Relaxed surfaces of Ta3Al2C (P4132)

Miller indices refer to the conventional cell with roughly a = 7.1 Å. A slab's termination, or an adsorbate's site, needn't be the most stable one. Unless it was free, the lattice is the bulk crystal's, which may come from another functional.

A (110) slab (16 Al, 8 C and 24 Ta atoms), relaxed in r2SCAN:
48
Lattice="7.0587 0 0 0 9.9825 0 0 0 24.0847" pbc="T T F"
Al 3.963 2.413 7.6
Al 4.86 5.074 7.6
Ta 5.502 7.808 7.657
Ta 3.322 9.662 7.657
Al 5.897 0.61 8.123
Al 2.926 6.877 8.123
C 0.882 3.743 8.574
Ta 1.47 1.656 8.81
Ta 0.294 5.831 8.81
Ta 0.882 8.735 9.085
Ta 6.097 3.254 9.441
Ta 2.726 4.233 9.441
C 6.153 7.519 9.591
C 2.67 9.951 9.591
Ta 4.412 8.735 10.089
Ta 3.812 1.673 10.42
Ta 5.011 5.814 10.42
Al 6.532 0.707 10.737
Al 2.291 6.78 10.737
C 4.412 3.743 10.781
Al 1.263 2.489 11.489
Al 0.502 4.997 11.489
Ta 6.751 7.872 11.659
Ta 2.072 9.597 11.659
Ta 5.602 2.881 12.425
Ta 3.222 4.606 12.425
Al 4.792 0.006 12.596
Al 4.031 7.481 12.596
Al 3.003 1.789 13.348
Al 5.821 5.698 13.348
C 0.882 8.735 13.304
Ta 0.283 0.823 13.665
Ta 1.482 6.664 13.665
Ta 0.882 3.743 13.996
C 6.199 2.528 14.494
C 2.624 4.959 14.494
Ta 6.255 8.246 14.643
Ta 2.568 9.224 14.643
Ta 4.412 3.743 14.999
Ta 5 0.84 15.275
Ta 3.824 6.647 15.275
C 4.412 8.735 15.51
Al 2.368 1.885 15.962
Al 6.456 5.602 15.962
Ta 6.851 2.817 16.428
Ta 1.972 4.67 16.428
Al 0.434 0.083 16.484
Al 1.331 7.404 16.484

A (110) slab with O added as an adsorbate (16 Al, 8 C, 1 O and 24 Ta atoms), relaxed in r2SCAN with the first 24 atoms held:
49
Lattice="7.0587 0 0 0 9.9825 0 0 0 24.0847" pbc="T T F"
Al 3.963 2.413 6.35
Al 4.86 5.074 6.35
Ta 5.502 7.808 6.407
Ta 3.322 9.662 6.407
Al 5.897 0.61 6.873
Al 2.926 6.877 6.873
C 0.882 3.743 7.324
Ta 1.47 1.656 7.56
Ta 0.294 5.831 7.56
Ta 0.882 8.735 7.835
Ta 6.097 3.254 8.191
Ta 2.726 4.233 8.191
C 6.153 7.519 8.341
C 2.67 9.951 8.341
Ta 4.412 8.735 8.839
Ta 3.812 1.673 9.17
Ta 5.011 5.814 9.17
Al 6.532 0.707 9.487
C 4.412 3.743 9.531
Al 2.291 6.78 9.487
Al 1.263 2.489 10.239
Al 0.502 4.997 10.239
Ta 6.751 7.872 10.409
Ta 2.072 9.597 10.409
Ta 5.596 2.883 11.188
Ta 3.228 4.603 11.188
Al 4.795 0.008 11.34
Al 4.029 7.479 11.34
C 0.882 8.735 12.045
Al 3.008 1.798 12.065
Al 5.815 5.688 12.065
Ta 0.275 0.826 12.409
Ta 1.49 6.661 12.409
Ta 0.882 3.744 12.848
C 6.185 2.508 13.275
C 2.639 4.979 13.275
Ta 6.254 8.254 13.37
Ta 2.57 9.215 13.37
Ta 4.412 3.743 13.783
Ta 4.97 0.835 14.019
Ta 3.853 6.652 14.019
C 4.412 8.735 14.256
Al 2.36 1.802 14.59
Al 6.464 5.685 14.59
Al 0.425 0.052 15.222
Al 1.339 7.435 15.222
Ta 6.888 2.762 15.271
Ta 1.936 4.725 15.271
O 0.882 3.744 16.586

A (110) slab with O added as an adsorbate (16 Al, 8 C, 1 O and 24 Ta atoms), relaxed in r2SCAN with the first 24 atoms held:
49
Lattice="7.0587 0 0 0 9.9825 0 0 0 24.0847" pbc="T T F"
Al 3.963 2.413 6.35
Al 4.86 5.074 6.35
Ta 5.502 7.808 6.407
Ta 3.322 9.662 6.407
Al 5.897 0.61 6.873
Al 2.926 6.877 6.873
C 0.882 3.743 7.324
Ta 1.47 1.656 7.56
Ta 0.294 5.831 7.56
Ta 0.882 8.735 7.835
Ta 6.097 3.254 8.191
Ta 2.726 4.233 8.191
C 6.153 7.519 8.341
C 2.67 9.951 8.341
Ta 4.412 8.735 8.839
Ta 3.812 1.673 9.17
Ta 5.011 5.814 9.17
Al 6.532 0.707 9.487
C 4.412 3.743 9.531
Al 2.291 6.78 9.487
Al 1.263 2.489 10.239
Al 0.502 4.997 10.239
Ta 6.751 7.872 10.409
Ta 2.072 9.597 10.409
Ta 5.603 2.877 11.179
Ta 3.217 4.606 11.174
Al 4.029 7.486 11.341
Al 4.802 0.012 11.352
Al 3.01 1.782 12.095
Al 5.818 5.695 12.095
C 0.879 8.747 12.052
Ta 0.292 0.84 12.428
Ta 1.477 6.673 12.422
Ta 0.88 3.753 12.749
C 2.619 4.971 13.243
C 6.181 2.513 13.266
Ta 6.238 8.243 13.359
Ta 2.563 9.234 13.396
Ta 4.401 3.756 13.732
Ta 3.829 6.65 14.013
Ta 5.016 0.811 14.117
C 4.413 8.734 14.278
Al 2.356 1.913 14.662
Al 6.458 5.593 14.708
Ta 6.851 2.829 15.187
Ta 1.991 4.699 15.191
Al 0.478 9.979 15.212
Al 1.322 7.398 15.252
O 6.146 1.013 15.885

A (110) slab with Al20Ta10 beyond the crystal's formula (48 Al, 14 C and 52 Ta atoms), relaxed in r2SCAN:
114
Lattice="9.9825 0 0 0 14.1174 0 0 0 27.3781" pbc="T T F"
Al 6.785 4.904 7.511
Al 0.603 7.372 7.487
Al 2.473 5.766 8.14
Al 4.945 6.553 8.151
Al 0.056 11.845 8.189
Al 2.551 12.853 8.2
Al 4.939 13.538 8.24
Ta 9.404 5.015 8.385
Ta 7.953 7.291 8.364
Al 8.385 13.594 8.864
Ta 2.832 1.422 9.224
Al 9.956 2.132 9.228
Al 7.446 3.07 9.23
Ta 4.635 3.808 9.179
Ta 2.792 8.507 9.165
Al 9.934 9.284 9.154
Al 7.429 10.254 9.199
Ta 4.618 10.882 9.22
Al 5.608 1.273 9.922
Al 1.77 3.973 9.877
Al 5.643 8.358 9.883
C 8.691 6.17 10.017
Al 1.843 11.048 9.97
Ta 0.867 13.801 10.304
Ta 6.587 5.611 10.384
Ta 0.814 6.729 10.37
Ta 6.456 12.638 10.449
Ta 3.697 6.175 10.742
Ta 3.697 13.255 10.823
Ta 9.104 11.51 11.12
Ta 8.256 0.918 11.177
C 4.916 4.389 11.19
Ta 9.14 4.355 11.195
C 2.456 7.94 11.177
Ta 8.237 7.99 11.164
C 4.87 11.415 11.24
C 2.439 0.872 11.25
Ta 3.69 2.63 11.673
Ta 3.697 9.654 11.693
Ta 6.595 3.197 12.041
Ta 0.79 9.154 12.005
Ta 0.804 2.082 12.058
Ta 6.588 10.25 12.06
Al 5.648 0.507 12.445
Al 1.741 4.784 12.414
Al 5.648 7.562 12.425
C 8.7 9.769 12.392
Al 1.737 11.846 12.448
C 8.682 2.626 12.47
Al 7.437 5.779 13.131
Al 9.932 6.57 13.124
Al 7.443 12.858 13.105
Al 9.92 13.63 13.077
Ta 2.866 0.312 13.337
Ta 4.548 4.975 13.28
Ta 2.825 7.376 13.277
Ta 4.545 12.009 13.32
Ta 7.857 8.512 14.041
Ta 7.817 1.448 14.102
Ta 9.539 3.848 14.098
Ta 9.536 10.931 14.058
Al 2.446 3.044 14.247
Al 4.941 2.254 14.254
Al 4.929 9.311 14.301
Al 2.452 10.083 14.273
C 3.691 6.198 14.908
Al 0.657 8.316 14.934
Al 6.728 11.094 14.93
Al 0.656 1.261 14.953
Al 6.732 4.039 14.964
C 3.709 13.172 14.986
Ta 1.603 5.626 15.338
Ta 5.796 6.741 15.32
Ta 1.597 12.691 15.319
Ta 5.781 13.787 15.373
Ta 8.682 6.193 15.705
Ta 8.688 13.287 15.685
C 7.43 7.952 16.128
C 9.861 11.525 16.139
Ta 3.245 0.834 16.214
C 7.448 0.883 16.201
C 9.907 4.435 16.188
Ta 4.149 4.469 16.183
Ta 3.265 7.906 16.201
Ta 4.113 11.43 16.258
Ta 8.689 2.649 16.636
Ta 8.688 9.686 16.555
Ta 1.465 10.303 16.929
Ta 5.805 2.095 17.008
Ta 1.596 3.212 16.995
Ta 5.858 9.14 17.074
C 3.7 2.654 17.361
Al 6.834 11.893 17.408
Al 0.652 0.466 17.495
Al 6.761 4.851 17.502
Al 0.617 7.55 17.456
Al 2.455 5.754 18.148
Ta 7.783 0.316 18.213
Ta 9.627 5.016 18.199
Al 4.964 6.691 18.15
Ta 7.823 7.402 18.154
Ta 9.61 12.059 18.158
Al 2.437 12.687 18.179
Al 4.942 13.657 18.224
Al 3.394 9.347 18.514
Ta 2.962 1.532 19.014
Ta 4.413 3.809 18.994
Al 9.93 9.403 19.138
Al 9.937 2.271 19.227
Al 7.464 3.057 19.238
Al 7.542 10.088 19.178
Al 5.047 11.096 19.189
Al 5.594 1.452 19.892
Al 1.794 3.919 19.868

A (110) slab with Al20Ta10 beyond the crystal's formula (48 Al, 14 C and 52 Ta atoms), relaxed in r2SCAN:
114
Lattice="7.0587 0 0 0 19.965 0 0 0 27.3781" pbc="T T F"
Al 2.061 6.806 7.529
Al 6.626 10.585 7.498
Al 1.969 16.768 7.6
Al 1.251 12.364 8.121
Al 0.409 14.754 8.131
Al 0.388 5.003 8.164
Al 1.16 2.61 8.256
Ta 6.761 7.984 8.393
Ta 1.935 9.424 8.381
Al 0.84 18.75 8.813
Ta 5.552 12.801 9.133
Ta 3.165 14.677 9.104
Al 4.938 0.027 9.246
Ta 5.555 2.841 9.22
Ta 3.149 4.641 9.217
Al 4.77 9.968 9.243
Al 3.846 17.489 9.227
Al 3.929 7.456 9.262
Al 3.007 1.814 9.88
Al 3.004 11.777 9.901
Al 5.718 15.641 9.864
Al 5.704 5.66 9.962
C 0.818 8.722 10.049
Ta 0.223 0.952 10.375
Ta 1.37 6.626 10.415
Ta 0.271 10.816 10.393
Ta 1.367 16.521 10.45
Ta 0.825 13.688 10.73
Ta 0.809 3.78 10.824
C 2.623 14.923 11.133
Ta 6.097 18.284 11.109
Ta 2.572 19.158 11.139
C 2.579 4.985 11.246
Ta 6.084 8.284 11.247
Ta 2.614 9.162 11.238
C 6.103 12.481 11.159
C 6.086 2.533 11.252
Ta 4.347 13.709 11.616
Ta 4.331 3.746 11.709
Ta 4.886 0.852 12.048
Ta 4.913 10.824 12.034
Ta 3.814 16.607 11.995
Ta 3.782 6.634 12.067
Al 2.205 1.797 12.43
Al 2.208 11.762 12.412
Al 6.484 15.669 12.385
C 4.333 18.709 12.366
Al 6.475 5.703 12.484
C 4.356 8.733 12.518
Al 1.198 17.479 13.057
Al 0.412 19.955 13.078
Al 1.203 7.494 13.185
Al 0.439 9.979 13.165
Ta 2.012 14.598 13.226
Ta 6.654 2.902 13.348
Ta 2.015 4.59 13.348
Ta 6.681 12.852 13.255
Ta 5.544 17.871 14.03
Ta 3.125 19.558 14.03
Ta 3.152 9.609 14.124
Ta 5.541 7.863 14.152
Al 3.968 12.482 14.213
Al 4.732 14.967 14.193
Al 3.942 2.505 14.3
Al 4.727 4.982 14.321
Al 5.734 0.698 14.949
C 0.827 13.727 14.86
Al 2.946 16.758 14.895
C 0.803 3.752 15.012
Al 2.955 6.791 14.993
Al 5.737 10.699 14.966
Ta 1.357 1.644 15.33
Ta 1.384 11.637 15.344
Ta 0.252 15.827 15.311
Ta 0.285 5.854 15.383
Ta 0.801 18.714 15.67
Ta 0.818 8.752 15.762
Ta 6.143 13.298 16.14
Ta 2.554 14.177 16.131
C 6.108 17.476 16.132
C 2.557 19.928 16.126
Ta 6.102 3.303 16.24
C 6.153 7.538 16.246
C 2.574 9.98 16.219
Ta 2.568 4.176 16.269
Ta 4.354 8.772 16.648
Ta 4.338 18.681 16.554
Ta 4.897 5.939 16.928
Ta 3.753 1.544 17.003
Ta 3.8 11.645 16.985
Ta 4.899 15.835 16.963
C 4.347 13.738 17.329
Al 2.175 16.801 17.416
Al 6.537 0.682 17.498
Al 2.189 6.819 17.514
Al 6.533 10.684 17.477
Al 1.409 2.468 18.132
Al 1.241 12.493 18.135
Al 0.4 15.005 18.117
Al 0.317 4.972 18.152
Ta 2.022 9.659 18.246
Ta 6.678 17.82 18.161
Ta 2.025 19.62 18.158
Ta 6.694 7.784 18.274
Al 4.369 3.711 18.565
Ta 5.464 13.037 18.998
Ta 3.232 14.477 18.985
Al 4.689 19.851 19.122
Al 3.939 7.707 19.247
Al 3.918 17.458 19.214
Al 4.78 10.097 19.257
Al 5.499 5.693 19.778
Al 5.591 15.655 19.849
Al 3.097 11.876 19.88

A (110) slab with Al8Ta4 beyond the crystal's formula (24 Al, 8 C and 28 Ta atoms), relaxed in r2SCAN:
60
Lattice="7.0587 0 0 0 9.9825 0 0 0 27.3781" pbc="T T F"
Al 6.704 0.653 7.496
Al 2.12 6.834 7.496
Al 1.275 2.511 8.125
Al 0.489 4.976 8.125
Ta 6.822 8.025 8.363
Ta 2.001 9.444 8.363
Al 4.829 0.015 9.229
Ta 5.597 2.827 9.159
Ta 3.226 4.66 9.159
Al 3.994 7.472 9.229
Al 3.05 1.83 9.887
Al 5.773 5.657 9.887
C 0.882 8.735 10.024
Ta 0.33 0.858 10.376
Ta 1.434 6.629 10.376
Ta 0.882 3.743 10.734
C 6.165 2.516 11.176
C 2.658 4.971 11.176
Ta 6.146 8.286 11.209
Ta 2.677 9.183 11.209
Ta 4.412 3.743 11.648
Ta 4.973 0.849 12.032
Ta 3.85 6.638 12.032
Al 2.271 1.793 12.413
Al 6.552 5.694 12.413
C 4.412 8.735 12.487
Al 0.501 0 13.147
Al 1.264 7.487 13.147
Ta 6.746 2.884 13.268
Ta 2.078 4.603 13.268
Ta 5.607 7.875 14.11
Ta 3.216 9.594 14.11
Al 4.03 2.495 14.231
Al 4.793 4.992 14.231
C 0.882 3.743 14.892
Al 5.801 0.703 14.965
Al 3.023 6.784 14.965
Ta 1.444 1.647 15.347
Ta 0.321 5.84 15.347
Ta 0.882 8.735 15.73
Ta 6.206 3.295 16.169
Ta 2.617 4.192 16.169
C 6.187 7.508 16.202
C 2.636 9.962 16.202
Ta 4.412 8.735 16.645
Ta 3.86 1.638 17.003
Ta 4.964 5.849 17.003
C 4.412 3.743 17.354
Al 6.579 0.666 17.492
Al 2.244 6.821 17.492
Al 1.3 2.481 18.149
Al 0.465 5.006 18.149
Ta 6.756 7.818 18.219
Ta 2.068 9.651 18.219
Ta 5.531 3.034 19.015
Ta 3.293 4.453 19.015
Al 4.019 7.503 19.253
Al 4.805 9.967 19.253
Al 3.174 1.843 19.882
Al 5.649 5.644 19.882

A (110) slab with Al24Ta16 beyond the crystal's formula (48 Al, 12 C and 52 Ta atoms), relaxed in r2SCAN:
112
Lattice="7.0587 0 0 0 19.965 0 0 0 27.3781" pbc="T T F"
Al 6.646 10.567 7.544
Al 2.024 6.828 7.585
Al 1.96 16.758 7.598
Al 1.26 12.373 8.14
Al 0.407 14.749 8.149
Al 0.358 5.006 8.191
Al 1.125 2.616 8.267
Ta 1.924 9.441 8.443
Ta 6.748 7.976 8.461
Al 0.82 18.741 8.82
Ta 3.163 14.667 9.11
Al 4.914 0.035 9.245
Ta 5.529 2.854 9.223
Ta 3.119 4.682 9.249
Ta 5.559 12.76 9.168
Al 3.836 17.485 9.225
Al 3.885 7.463 9.285
Al 4.788 9.968 9.256
Al 2.979 1.827 9.882
Al 3.001 11.776 9.916
Al 5.716 15.628 9.87
Al 5.68 5.669 9.98
Ta 0.2 0.969 10.372
Ta 1.32 6.71 10.399
Ta 0.299 10.729 10.357
Ta 1.361 16.507 10.443
Ta 0.821 13.661 10.746
Ta 0.793 3.809 10.832
C 2.615 14.916 11.138
Ta 6.08 18.284 11.107
Ta 2.555 19.157 11.134
C 6.061 2.549 11.25
Ta 6.066 8.271 11.244
Ta 2.605 9.183 11.239
C 6.133 12.436 11.176
C 2.527 5.032 11.26
Ta 4.344 13.703 11.628
Ta 4.301 3.754 11.716
Ta 4.863 0.858 12.047
Ta 4.885 10.832 12.041
Ta 3.808 16.603 11.985
Ta 3.781 6.628 12.085
Al 2.181 1.805 12.427
Al 2.204 11.766 12.436
Al 6.472 15.66 12.386
C 4.314 18.709 12.36
Al 6.459 5.706 12.508
C 4.346 8.734 12.492
Al 1.179 17.478 13.046
Al 0.428 9.971 13.13
Al 0.391 19.958 13.074
Al 1.194 7.504 13.159
Ta 2.005 14.582 13.23
Ta 6.632 2.904 13.349
Ta 6.664 12.857 13.27
Ta 1.999 4.594 13.36
Ta 5.529 17.867 14.018
Ta 3.102 19.557 14.029
Ta 5.535 7.879 14.148
Ta 3.135 9.604 14.108
Al 3.957 12.49 14.248
Al 4.723 14.956 14.219
Al 3.92 2.503 14.304
Al 4.708 4.982 14.332
Al 5.734 10.695 14.942
C 0.817 13.727 14.887
Al 2.929 16.755 14.87
Al 5.711 0.691 14.951
C 0.785 3.751 15.018
Al 2.942 6.8 14.992
Ta 1.334 1.638 15.331
Ta 1.356 11.629 15.337
Ta 0.252 15.832 15.294
Ta 0.278 5.857 15.393
Ta 0.772 18.707 15.662
Ta 0.815 8.757 15.75
Ta 6.134 13.278 16.139
Ta 2.537 14.19 16.134
C 6.056 17.429 16.119
C 2.532 19.911 16.128
Ta 6.085 3.304 16.244
C 6.144 7.545 16.24
C 2.604 10.024 16.202
Ta 2.551 4.177 16.271
Ta 4.322 18.651 16.546
Ta 4.35 8.8 16.633
Ta 4.89 5.954 16.935
Ta 3.729 1.527 17.006
Ta 3.828 11.732 17.022
Ta 4.85 15.751 16.979
Al 2.15 16.791 17.398
Al 6.509 0.668 17.497
Al 2.187 6.832 17.508
Al 6.53 10.684 17.462
Al 1.384 2.46 18.133
Al 1.258 12.493 18.122
Al 0.356 14.998 18.093
Ta 6.648 17.779 18.129
Al 0.306 4.976 18.153
Ta 2.03 9.701 18.21
Ta 1.999 19.607 18.155
Ta 6.693 7.794 18.268
Al 4.349 3.72 18.558
Ta 5.453 13.019 18.935
Ta 3.219 14.485 18.918
Al 4.654 19.844 19.111
Al 3.936 7.712 19.229
Al 4.79 10.088 19.238
Al 3.888 17.455 19.187
Al 5.489 5.702 19.781
Al 3.117 11.894 19.834
Al 5.553 15.633 19.793

A (110) slab with Al20Ta14 beyond the crystal's formula (48 Al, 14 C and 56 Ta atoms), relaxed in r2SCAN:
118
Lattice="9.9825 0 0 0 14.1174 0 0 0 27.3781" pbc="T T F"
Al 6.823 4.945 7.495
Al 0.655 7.4 7.486
Al 0.636 0.333 7.557
Al 6.856 12.009 7.557
Al 2.511 5.781 8.135
Al 4.973 6.574 8.133
Al 2.522 12.832 8.14
Al 4.968 13.626 8.142
Ta 8.013 0.21 8.449
Ta 9.437 5.054 8.367
Ta 8.026 7.295 8.365
Ta 9.476 12.112 8.426
Ta 2.788 1.453 9.19
Al 7.455 3.072 9.211
Ta 4.648 3.828 9.162
Ta 2.837 8.516 9.157
Al 0.032 9.273 9.205
Ta 4.698 10.896 9.188
Al 9.977 2.213 9.265
Al 7.489 10.133 9.262
Al 5.644 1.28 9.899
Al 1.818 4.006 9.892
Al 5.662 8.344 9.896
Al 1.844 11.068 9.906
C 8.732 6.173 10.022
Ta 6.62 5.617 10.384
Ta 0.86 6.737 10.379
Ta 6.677 12.71 10.354
Ta 0.803 13.754 10.351
Ta 3.742 6.179 10.735
Ta 3.741 13.23 10.755
C 2.48 0.86 11.192
Ta 8.276 0.911 11.214
C 4.962 4.393 11.178
Ta 9.18 4.379 11.21
C 2.52 7.96 11.174
Ta 8.281 7.963 11.209
C 5.004 11.487 11.19
Ta 9.194 11.459 11.208
Ta 3.736 2.64 11.652
Ta 3.747 9.712 11.656
Ta 0.855 2.097 12.044
Ta 6.634 3.197 12.033
Ta 0.848 9.154 12.029
Ta 6.631 10.255 12.041
Al 5.686 0.505 12.427
Al 1.788 4.793 12.416
Al 5.688 7.568 12.425
Al 1.802 11.84 12.434
C 8.726 2.643 12.477
C 8.74 9.712 12.458
Al 7.48 5.79 13.146
Al 9.978 6.561 13.142
Al 7.499 12.858 13.113
Al 9.975 13.616 13.112
Ta 2.888 0.314 13.284
Ta 4.594 4.979 13.271
Ta 2.882 7.38 13.266
Ta 4.601 12.031 13.284
Ta 7.873 1.444 14.112
Ta 9.585 3.845 14.107
Ta 7.879 8.509 14.094
Ta 9.592 10.91 14.094
Al 4.987 2.263 14.236
Al 2.489 3.033 14.232
Al 4.984 9.324 14.266
Al 2.508 10.082 14.266
C 3.735 6.18 14.901
Al 6.793 11.101 14.945
C 3.748 13.229 14.92
Al 0.697 1.256 14.954
Al 6.78 4.031 14.962
Al 0.695 8.318 14.951
Ta 1.643 5.626 15.345
Ta 5.846 6.726 15.334
Ta 1.639 12.686 15.337
Ta 5.839 13.787 15.35
Ta 8.727 6.183 15.726
Ta 8.738 13.228 15.722
Ta 3.29 0.86 16.169
C 7.511 0.863 16.205
Ta 4.189 4.444 16.169
C 9.953 4.43 16.2
Ta 3.285 7.912 16.164
C 7.472 7.964 16.186
C 0.013 11.454 16.188
Ta 4.203 11.482 16.17
Ta 8.733 2.645 16.643
Ta 8.733 9.711 16.623
Ta 5.851 2.087 16.999
Ta 1.628 3.207 16.994
Ta 5.795 9.187 17.027
Ta 1.686 10.231 17.024
C 3.741 2.65 17.356
Al 0.671 0.48 17.482
Al 6.81 4.817 17.486
Al 0.653 7.543 17.479
Al 6.835 11.873 17.472
Al 4.986 6.61 18.113
Al 2.498 12.808 18.116
Ta 7.828 0.307 18.221
Ta 9.639 4.995 18.216
Al 2.463 5.752 18.167
Ta 7.779 7.371 18.188
Ta 9.689 12.045 18.19
Al 5.023 13.667 18.173
Ta 3.022 8.613 18.93
Ta 3.035 1.528 19.013
Ta 4.446 3.769 19.011
Ta 4.485 10.829 18.953
Al 9.964 2.25 19.245
Al 7.502 3.043 19.243
Al 9.96 9.315 19.236
Al 7.513 10.109 19.238
Al 5.627 8.49 19.822
Al 1.865 10.931 19.821
Al 5.646 1.423 19.892
Al 1.832 3.879 19.883

A (110) slab with Al12Ta10 beyond the crystal's formula (24 Al, 6 C and 28 Ta atoms), relaxed in r2SCAN:
58
Lattice="7.0587 0 0 0 9.9825 0 0 0 27.3781" pbc="T T F"
Al 6.729 0.64 7.554
Al 2.094 6.847 7.554
Al 1.285 2.522 8.151
Al 0.479 4.964 8.151
Ta 6.832 8.006 8.441
Ta 1.992 9.463 8.441
Al 4.853 0.014 9.245
Ta 5.604 2.798 9.192
Ta 3.219 4.689 9.192
Al 3.971 7.473 9.245
Al 3.047 1.835 9.912
Al 5.776 5.652 9.912
Ta 0.356 0.813 10.356
Ta 1.409 6.674 10.356
Ta 0.882 3.743 10.759
C 6.191 2.488 11.192
C 2.632 4.999 11.192
Ta 6.158 8.275 11.211
Ta 2.666 9.194 11.211
Ta 4.412 3.743 11.663
Ta 4.949 0.859 12.039
Ta 3.875 6.628 12.039
Al 2.271 1.801 12.44
Al 6.552 5.686 12.44
C 4.412 8.735 12.448
Al 1.266 7.495 13.11
Al 0.499 9.975 13.11
Ta 6.736 2.892 13.285
Ta 2.087 4.595 13.285
Ta 5.617 7.883 14.093
Ta 3.207 9.586 14.093
Al 4.028 2.504 14.268
Al 4.795 4.983 14.268
Al 5.8 0.695 14.939
C 0.882 3.743 14.93
Al 3.023 6.792 14.939
Ta 1.419 1.637 15.34
Ta 0.345 5.85 15.34
Ta 0.882 8.735 15.715
C 2.662 0.008 16.186
Ta 6.195 3.284 16.167
Ta 2.628 4.203 16.167
C 6.162 7.479 16.186
Ta 4.412 8.735 16.619
Ta 3.885 1.683 17.022
Ta 4.938 5.804 17.022
Al 6.577 0.66 17.466
Al 2.247 6.827 17.466
Al 1.323 2.482 18.133
Al 0.441 5.005 18.133
Ta 6.749 7.789 18.186
Ta 2.075 9.68 18.186
Ta 5.521 3.015 18.937
Ta 3.302 4.472 18.937
Al 4.009 7.514 19.227
Al 4.815 9.956 19.227
Al 3.2 1.855 19.824
Al 5.623 5.632 19.824

A (110) slab with Al16Ta10 beyond the crystal's formula (44 Al, 14 C and 52 Ta atoms), relaxed in r2SCAN:
110
Lattice="12.226 0 0 4.0753 11.5268 0 0 0 27.3781" pbc="T T F"
Al 0.316 0.68 7.52
Al 14.966 7.966 7.52
Al 2.769 0.365 8.15
Al 4.324 2.354 8.223
Al 10.958 6.291 8.223
Al 12.513 8.28 8.15
Ta 4.808 9.578 8.389
Ta 14.55 10.594 8.389
Ta 5.643 0.075 9.186
Al 8.367 1.11 9.249
Al 10.937 1.803 9.223
Ta 1.463 2.821 9.177
Ta 13.819 5.824 9.177
Al 4.346 6.842 9.223
Al 6.915 7.536 9.249
Ta 9.639 8.57 9.186
Al 3.893 4.303 9.851
Al 11.39 4.342 9.851
Al 7.322 10.054 9.913
Al 12.036 10.118 9.913
C 3.566 10.086 10.039
Ta 0.882 0.217 10.395
Ta 6.217 2.601 10.385
Ta 9.066 6.045 10.385
Ta 14.4 8.428 10.395
Ta 3.561 1.404 10.792
Ta 11.722 7.241 10.792
Ta 9.02 3.127 11.149
Ta 6.262 5.518 11.149
C 5.598 0.687 11.207
C 1.532 2.175 11.195
C 13.75 6.47 11.195
C 9.684 7.958 11.207
Ta 4.966 8.871 11.217
Ta 14.392 11.301 11.217
Ta 1.528 4.323 11.648
Ta 9.679 10.086 11.683
Ta 11.703 2.2 12.026
Ta 3.58 6.445 12.026
Ta 7.638 0.685 12.067
Ta 7.645 7.96 12.067
C 9.657 1.488 12.435
Al 4.362 3.696 12.395
Al 10.92 4.949 12.395
C 5.625 7.157 12.435
Al 12.507 9.484 12.446
Al 6.851 10.688 12.446
Al 6.856 3.29 13.093
Al 8.427 5.355 13.093
Al 15 9.043 13.147
Al 4.358 11.129 13.147
Ta 4.973 0.942 13.308
Ta 2.191 1.922 13.285
Ta 13.092 6.723 13.285
Ta 10.309 7.703 13.308
Ta 9.683 2.939 14.086
Ta 5.599 5.706 14.086
Ta 5.603 8.658 14.081
Ta 13.754 11.514 14.081
Al 12.506 3.932 14.217
Al 2.776 4.713 14.217
Al 8.447 9.683 14.302
Al 10.911 10.489 14.302
C 3.598 1.409 14.944
Al 12.086 1.447 14.947
Al 3.196 7.198 14.947
C 11.685 7.236 14.944
Al 7.283 1.46 14.966
Al 8 7.186 14.966
Ta 13.11 8.88 15.314
Ta 6.248 11.292 15.314
Ta 4.955 3.091 15.352
Ta 10.327 5.554 15.352
Ta 7.641 4.323 15.71
Ta 3.566 10.086 15.713
Ta 4.934 0.255 16.236
Ta 2.203 2.592 16.16
C 9.659 3.611 16.188
C 5.623 5.034 16.188
Ta 13.079 6.053 16.16
Ta 10.348 8.39 16.236
C 5.573 9.365 16.169
C 13.785 10.807 16.169
Ta 9.715 1.445 16.588
Ta 5.568 7.2 16.588
Ta 11.726 3.569 16.977
Ta 3.557 5.076 16.977
Ta 7.581 9.308 16.999
Ta 11.777 10.864 16.999
C 1.528 4.323 17.334
Al 0.306 0.77 17.476
Al 6.869 2.089 17.515
Al 8.413 6.556 17.515
Al 14.977 7.875 17.476
Al 2.817 0.311 18.133
Al 12.466 8.334 18.133
Al 4.326 2.5 18.15
Ta 9.074 3.888 18.203
Ta 6.209 4.757 18.203
Al 10.957 6.145 18.15
Ta 5.013 9.613 18.191
Ta 14.345 10.559 18.191
Ta 1.592 2.982 18.985
Ta 13.69 5.663 18.985
Al 8.559 1.044 19.152
Al 10.954 1.845 19.228
Al 4.328 6.8 19.228
Al 6.723 7.601 19.152
Al 11.48 4.26 19.854
Al 3.802 4.385 19.854
